Relaxed structures: Pnna BiTaO4(010) on Fm-3m Rb2S(111)

2 cells of BiTaO4(010) on 2 of Rb2S(111), with [100] along [10-1]; the film is strained by −3.1% and −4.8% in the plane and +2.2% along its normal. The learned potential PET-MAD placed the film on the substrate, for up to three pairs of terminations. DFT then relaxed up to 6 Å on each side of the interface, with the rest of the substrate held and the rest of the film rigid, and the same atoms of each slab alone.

The interface (16 Bi, 64 O, 20 Rb, 10 S and 16 Ta atoms), relaxed in r2SCAN+rVV10:
126
Lattice="5.4566 0 0 0 9.4512 0 0 0 57.6" pbc="T T F"
Rb 2.728 1.582 6.529
Rb 0 6.307 6.529
S 0.002 3.163 7.693
S 2.73 7.889 7.693
Rb 0.002 0.004 8.852
Rb 2.73 4.73 8.852
Rb 0 3.15 11.074
Rb 2.728 7.876 11.074
S 0 0 12.188
S 2.728 4.726 12.188
Rb 2.728 1.575 13.302
Rb 0 6.301 13.302
Rb 0 0 15.53
Rb 2.728 4.726 15.53
S 2.728 1.575 16.643
S 0 6.301 16.643
Rb 0 3.15 17.757
Rb 2.728 7.876 17.757
Rb 2.728 1.575 19.985
Rb 0 6.301 19.985
S 0 3.15 21.099
S 2.728 7.876 21.099
Rb 2.642 4.739 22.207
Rb 0.08 9.45 22.204
Rb 5.155 3.114 24.419
Rb 2.989 7.903 24.422
S 0.423 0.031 25.483
S 2.232 4.772 25.471
Rb 3.905 1.897 27.453
Rb 3.94 6.679 27.505
Bi 1.385 3.993 27.891
Bi 1.173 8.641 28.036
O 0.573 0.992 28.738
O 3.247 4.479 28.668
O 0.651 5.731 28.667
O 3.165 9.207 28.656
O 5.238 7.887 29.884
O 2.472 2.446 30.001
O 5.253 3.173 29.956
O 2.458 7.171 30.038
Ta 3.628 3.965 30.545
Ta 3.596 8.722 30.521
Ta 0.872 1.61 30.588
Ta 0.871 6.293 30.583
O 1.858 4.781 31.145
O 4.559 5.547 31.128
O 1.871 0.077 31.152
O 4.584 0.796 31.158
O 3.588 3.292 32.429
O 0.847 7.026 32.442
O 3.584 8.014 32.421
O 0.857 2.296 32.47
Bi 4.42 1.679 33.573
Bi 1.669 3.936 33.583
Bi 4.42 6.404 33.573
Bi 1.669 8.661 33.583
O 2.604 2.466 34.791
O 5.31 3.176 34.773
O 2.604 7.191 34.791
O 5.31 7.901 34.773
O 1.093 0.415 35.859
O 3.825 0.486 35.882
O 1.093 5.14 35.859
O 3.825 5.212 35.882
Ta 2.35 1.613 36.577
Ta 5.077 3.972 36.589
Ta 2.35 6.339 36.577
Ta 5.077 8.698 36.589
O 1.088 2.841 37.294
O 3.814 2.786 37.318
O 3.814 7.511 37.318
O 1.088 7.566 37.294
O 5.332 0.101 38.38
O 2.584 0.813 38.397
O 5.332 4.827 38.38
O 2.584 5.539 38.397
Bi 4.396 1.573 39.584
Bi 1.687 4.04 39.59
Bi 4.396 6.299 39.584
Bi 1.687 8.765 39.59
O 3.504 0.072 40.782
O 0.753 0.786 40.796
O 3.504 4.798 40.782
O 0.753 5.512 40.796
O 2.271 2.828 41.864
O 4.991 2.77 41.89
O 4.991 7.495 41.89
O 2.271 7.553 41.864
Ta 1.008 1.64 42.582
Ta 3.736 4.007 42.599
Ta 1.008 6.365 42.582
Ta 3.736 8.732 42.599
O 2.252 0.396 43.297
O 4.989 0.474 43.325
O 2.252 5.121 43.297
O 4.989 5.2 43.325
O 0.777 2.433 44.405
O 3.486 3.152 44.392
O 0.777 7.159 44.405
O 3.486 7.878 44.392
Bi 4.42 1.679 45.591
Bi 1.669 3.936 45.601
Bi 4.42 6.404 45.591
Bi 1.669 8.661 45.601
O 2.53 2.35 46.739
O 5.196 3.337 46.669
O 2.53 7.076 46.739
O 5.196 8.063 46.669
O 0.508 0.821 47.834
O 0.508 5.547 47.834
O 3.267 0.157 47.901
O 3.267 4.883 47.901
Ta 2.05 1.644 48.549
Ta 4.877 4.067 48.522
Ta 2.05 6.369 48.549
Ta 4.877 8.793 48.522
O 1.145 3.22 48.995
O 1.145 7.946 48.995
O 3.943 2.441 49.128
O 3.943 7.167 49.128
O 2.157 1.117 50.438
O 4.791 4.682 50.376
O 2.157 5.843 50.438
O 4.791 9.408 50.376
Bi 4.018 1.697 51.087
Bi 4.018 6.423 51.087

The strained slab of Pnna BiTaO4(010) alone (16 Bi, 64 O and 16 Ta atoms), relaxed in r2SCAN+rVV10:
96
Lattice="5.4566 0 0 0 9.4512 0 0 0 36" pbc="T T F"
Bi 2.022 3.918 6.505
Bi 2.022 8.643 6.505
O 3.896 4.498 7.134
O 3.897 9.223 7.134
O 1.27 0.956 7.187
O 1.269 5.68 7.187
O 2.103 3.183 8.459
O 2.103 7.908 8.459
O 4.913 2.4 8.566
O 4.912 7.124 8.566
Ta 3.997 3.966 9.025
Ta 3.997 8.691 9.024
Ta 1.172 1.538 9.064
Ta 1.172 6.263 9.064
O 0.089 0.068 9.741
O 2.795 0.743 9.67
O 0.089 4.793 9.742
O 2.795 5.468 9.671
O 3.521 3.261 10.84
O 3.521 7.987 10.84
O 0.853 2.284 10.908
O 0.853 7.01 10.908
Bi 4.397 1.68 11.986
Bi 1.646 3.936 11.995
Bi 4.397 6.405 11.986
Bi 1.646 8.662 11.995
O 2.581 2.466 13.204
O 5.287 3.177 13.186
O 2.581 7.192 13.204
O 5.287 7.902 13.186
O 1.07 0.415 14.272
O 3.802 0.487 14.295
O 1.07 5.141 14.272
O 3.802 5.212 14.295
Ta 2.327 1.614 14.99
Ta 5.054 3.973 15.002
Ta 2.327 6.34 14.99
Ta 5.054 8.699 15.002
O 1.065 2.841 15.707
O 3.791 2.787 15.731
O 3.791 7.512 15.731
O 1.065 7.567 15.707
O 5.309 0.102 16.793
O 2.561 0.814 16.81
O 5.309 4.828 16.793
O 2.561 5.54 16.81
Bi 4.373 1.574 17.996
Bi 1.664 4.04 18.003
Bi 4.373 6.3 17.996
Bi 1.664 8.766 18.003
O 3.481 0.073 19.194
O 0.73 0.787 19.209
O 3.481 4.799 19.194
O 0.73 5.512 19.209
O 2.247 2.828 20.276
O 4.968 2.77 20.302
O 4.968 7.496 20.302
O 2.247 7.554 20.276
Ta 0.985 1.64 20.995
Ta 3.713 4.008 21.012
Ta 0.985 6.366 20.995
Ta 3.713 8.733 21.012
O 2.229 0.396 21.709
O 4.966 0.475 21.737
O 2.229 5.122 21.709
O 4.966 5.201 21.737
O 0.754 2.434 22.818
O 3.463 3.153 22.805
O 0.754 7.16 22.818
O 3.463 7.879 22.805
Bi 4.397 1.68 24.004
Bi 1.646 3.936 24.014
Bi 4.397 6.405 24.004
Bi 1.646 8.662 24.014
O 5.173 3.338 25.081
O 5.173 8.064 25.081
O 2.506 2.351 25.152
O 2.506 7.077 25.152
O 0.485 0.822 26.247
O 0.485 5.548 26.247
O 3.243 0.158 26.314
O 3.243 4.884 26.314
Ta 4.854 4.068 26.934
Ta 4.854 8.793 26.934
Ta 2.027 1.644 26.961
Ta 2.027 6.37 26.961
O 1.122 3.221 27.407
O 1.122 7.947 27.407
O 3.92 2.442 27.541
O 3.92 7.167 27.541
O 4.768 4.683 28.789
O 4.768 9.408 28.789
O 2.134 1.118 28.85
O 2.134 5.844 28.85
Bi 3.995 1.698 29.5
Bi 3.995 6.424 29.5
